Relaxed surfaces of TlO (R-3m)

Miller indices refer to the conventional cell with roughly a = 3.5 Å, c = 18.2 Å. A slab's termination, or an adsorbate's site, needn't be the most stable one. Unless it was free, the lattice is the bulk crystal's, which may come from another functional.

A (0001) slab (8 O and 8 Tl atoms), relaxed in r2SCAN with the first 6 atoms held:
16
Lattice="3.4652 0 0 0 6.0019 0 0 0 27.1897" pbc="T T F"
O 0 0 11.569
O 1.733 3.001 11.569
Tl 0 2.001 13.595
Tl 1.733 5.002 13.595
O 1.733 1 15.621
O 0 4.001 15.621
Tl 0 0.188 7.55
O 1.733 5.099 9.178
O 0 1.931 9.275
Tl 0 3.977 10.318
Tl 1.733 1.02 10.473
Tl 0 5.982 16.717
Tl 1.733 3.026 16.872
O 1.733 5.072 17.915
O 0 1.903 18.011
Tl 1.733 0.812 19.64

A (0001) slab (4 O and 4 Tl atoms), relaxed in r2SCAN with the first 3 atoms held:
8
Lattice="3.4652 0 0 -1.7326 3.0009 0 0 0 25.1638" pbc="T T F"
Tl 0 0 11.569
O 0 2.001 13.595
Tl 1.733 1 14.766
O 0 0 7.688
Tl 0 2.001 8.516
O 1.733 1 10.001
O 0 0 16.239
Tl 0 2.001 17.805
